Relaxed crystal structures

HgSe6Br2 (C2/m), relaxed in r2SCAN+rVV10:
{"group": "C2/m", "cell": {"a": 8.81, "b": 13.218, "c": 4.276, "beta": 94.43}, "sites": [["Hg", "2a", 0, 0, 0], ["Se", "4i", 0.2935, 0, 0.1648], ["Se", "8j", 0.1251, 0.3559, 0.1165], ["Br", "4h", 0, 0.1563, 0.5]]}

Hg2OBr (C2/c), relaxed in r2SCAN+rVV10:
{"group": "C2/c", "cell": {"a": 12.146, "b": 5.925, "c": 9.83, "beta": 105.62}, "sites": [["Hg", "4e", 0, 0.4108, 0.25], ["Hg", "8f", 0.96, 0.188, 0.6063], ["Hg", "4d", 0.25, 0.25, 0.5], ["O", "8f", 0.0789, 0.183, 0.4401], ["Br", "8f", 0.3062, 0.7823, 0.3527]]}

Hg2OCl (C2/c), relaxed in r2SCAN+rVV10:
{"group": "C2/c", "cell": {"a": 11.906, "b": 5.913, "c": 9.534, "beta": 105.05}, "sites": [["Hg", "4e", 0, 0.4086, 0.25], ["Hg", "8f", 0.9499, 0.1947, 0.6042], ["Hg", "4d", 0.25, 0.25, 0.5], ["O", "8f", 0.078, 0.1764, 0.4389], ["Cl", "8f", 0.3048, 0.7846, 0.3537]]}

Pb2HgO2Br2 (C2/m), relaxed in r2SCAN+rVV10:
{"group": "C2/m", "cell": {"a": 11.871, "b": 3.97, "c": 8.17, "beta": 123.29}, "sites": [["Hg", "2a", 0, 0, 0], ["Pb", "4i", 0.8169, 0, 0.2345], ["O", "4i", 0.1917, 0, 0.0608], ["Br", "4i", 0.5722, 0, 0.3414]]}

Hg4O3Br (P-1), relaxed in r2SCAN+rVV10:
{"group": "P-1", "cell": {"a": 3.751, "b": 6.646, "c": 14.717, "alpha": 83.43, "beta": 80.46, "gamma": 61.7}, "sites": [["Hg", "2i", 0.4848, 0.9594, 0.0869], ["Hg", "2i", 0.5375, 0.1639, 0.2975], ["Hg", "2i", 0.54, 0.6538, 0.2987], ["Hg", "1b", 0, 0, 0.5], ["Hg", "1g", 0, 0.5, 0.5], ["O", "2i", 0.3476, 0.9755, 0.2353], ["O", "2i", 0.7044, 0.3457, 0.3696], ["O", "2i", 0.8544, 0.8064, 0.4296], ["Br", "2i", 0.2771, 0.5357, 0.134]]}

Hg4O2BrF (Cc), relaxed in r2SCAN+rVV10:
{"group": "Cc", "cell": {"a": 11.822, "b": 5.898, "c": 9.371, "beta": 103.33}, "sites": [["Hg", "4a", 0, 0.4004, 0.25], ["Hg", "4a", 0.938, 0.2035, 0.6129], ["Hg", "4a", 0.0394, 0.2039, 0.9051], ["Hg", "4a", 0.2383, 0.2634, 0.5053], ["O", "4a", 0.0688, 0.175, 0.4425], ["O", "4a", 0.9104, 0.1625, 0.0667], ["Br", "4a", 0.2808, 0.7855, 0.3543], ["F", "4a", 0.6512, 0.8209, 0.1211]]}

Hg3AuO2Br (Cc), relaxed in r2SCAN+rVV10:
{"group": "Cc", "cell": {"a": 10.822, "b": 6.002, "c": 10.049, "beta": 105.72}, "sites": [["Hg", "4a", 0, 0.4086, 0.25], ["Hg", "4a", 0.9817, 0.214, 0.5972], ["Hg", "4a", 0.015, 0.1807, 0.8735], ["Au", "4a", 0.2731, 0.2501, 0.4979], ["O", "4a", 0.0847, 0.1772, 0.4272], ["O", "4a", 0.9634, 0.1659, 0.0718], ["Br", "4a", 0.2857, 0.7465, 0.349]]}

Hg8O5Br2 (P1), relaxed in r2SCAN+rVV10:
{"group": "P1", "cell": {"a": 6.043, "b": 5.904, "c": 9.593, "alpha": 88.81, "beta": 96.19, "gamma": 116.32}, "sites": [["Hg", "1a", 0, 0.41, 0.25], ["Hg", "1a", -0.0299, 0.5593, 0.7281], ["Hg", "1a", 0.9358, 0.1633, 0.5677], ["Hg", "1a", 0.3085, 0.9193, 0.432], ["Hg", "1a", 0.0116, 0.1658, 0.855], ["Hg", "1a", 0.9178, 0.7774, 0.1434], ["Hg", "1a", 0.6053, 0.5643, 0.4289], ["Hg", "1a", 0.4609, -0.0487, -0.0113], ["O", "1a", 0.2358, 0.302, 0.4032], ["O", "1a", 0.9751, 0.7854, 0.5246], ["O", "1a", 0.8238, 0.0733, 0.0631], ["O", "1a", 0.1058, 0.8466, 0.9015], ["O", "1a", 0.6591, 0.0319, 0.379], ["Br", "1a", 0.3968, 0.4118, 0.0792], ["Br", "1a", 0.536, 0.6601, 0.7289]]}

Hg4O2BrF (P-1), relaxed in r2SCAN+rVV10:
{"group": "P-1", "cell": {"a": 6.45, "b": 5.857, "c": 9.441, "alpha": 90.68, "beta": 102.04, "gamma": 114.97}, "sites": [["Hg", "2i", -0.0279, 0.3885, 0.2678], ["Hg", "2i", 0.8735, 0.1364, 0.605], ["Hg", "2i", 0.084, 0.2511, 0.8956], ["Hg", "1h", 0.5, 0.5, 0.5], ["Hg", "1d", 0.5, 0, 0], ["O", "2i", 0.1572, 0.244, 0.449], ["O", "2i", 0.8459, 0.0977, 0.0721], ["F", "2i", 0.6507, 0.1451, 0.3891], ["Br", "2i", 0.4046, 0.4763, 0.1596]]}

Hg4O2BrF (C2), relaxed in r2SCAN+rVV10:
{"group": "C2", "cell": {"a": 11.81, "b": 5.929, "c": 9.253, "beta": 102.33}, "sites": [["Hg", "2a", 0, 0.4, 0], ["Hg", "2b", 0, 0.5946, 0.5], ["Hg", "4c", 0.9339, 0.1998, 0.3624], ["Hg", "4c", 0.0422, 0.7986, 0.15], ["Hg", "4c", 0.2384, 0.2545, 0.271], ["O", "4c", 0.0705, 0.1694, 0.1984], ["O", "4c", 0.9088, 0.8302, 0.3248], ["Br", "4c", 0.2909, 0.7849, 0.1064], ["F", "4c", 0.6565, 0.1779, 0.3654]]}

Hg4O2BrF (P1), relaxed in r2SCAN+rVV10:
{"group": "P1", "cell": {"a": 3.767, "b": 6.703, "c": 9.147, "alpha": 68.92, "beta": 79.77, "gamma": 56.45}, "sites": [["Hg", "1a", 0.974, 0.912, 0.146], ["Hg", "1a", 0.1049, 0.0227, 0.8537], ["Hg", "1a", 0.1979, -0.1186, 0.5169], ["Hg", "1a", 0.2075, 0.3852, 0.4969], ["O", "1a", 0.9581, 0.7703, 0.3934], ["O", "1a", 0.418, 0.0108, 0.6334], ["Br", "1a", 0.9632, 0.3527, 0.2133], ["F", "1a", 0.5797, 0.4273, 0.6757]]}

Hg4O2BrF (P-1), relaxed in r2SCAN+rVV10:
{"group": "P-1", "cell": {"a": 3.759, "b": 6.634, "c": 14.887, "alpha": 106.15, "beta": 87.45, "gamma": 65.59}, "sites": [["Hg", "2i", 0.2207, 0.0031, 0.099], ["Hg", "2i", 0.202, 0.5147, 0.105], ["Hg", "2i", 0.4729, 0.9443, 0.3334], ["Hg", "2i", 0.6485, 0.6478, 0.4235], ["O", "2i", 0.3717, 0.7645, 0.169], ["O", "2i", 0.0666, 0.2526, 0.0338], ["F", "2i", 0.1162, 0.6765, 0.5364], ["Br", "2i", 0.4644, 0.2803, 0.2743]]}

Hg5O3BrF (P-1), relaxed in r2SCAN+rVV10:
{"group": "P-1", "cell": {"a": 3.727, "b": 6.638, "c": 18.122, "alpha": 103.21, "beta": 82.74, "gamma": 65.17}, "sites": [["Hg", "1a", 0, 0, 0], ["Hg", "1c", 0, 0.5, 0], ["Hg", "2i", 0.3641, 0.0113, 0.1671], ["Hg", "2i", 0.3469, 0.5209, 0.172], ["Hg", "2i", 0.5284, 0.9478, 0.3612], ["Hg", "2i", 0.6686, 0.651, 0.4367], ["O", "2i", 0.493, 0.7702, 0.2249], ["O", "2i", 0.2336, 0.2618, 0.1129], ["O", "2i", 0.1211, 0.7567, 0.0572], ["F", "2i", 0.1021, 0.676, 0.5303], ["Br", "2i", 0.5448, 0.2844, 0.3126]]}
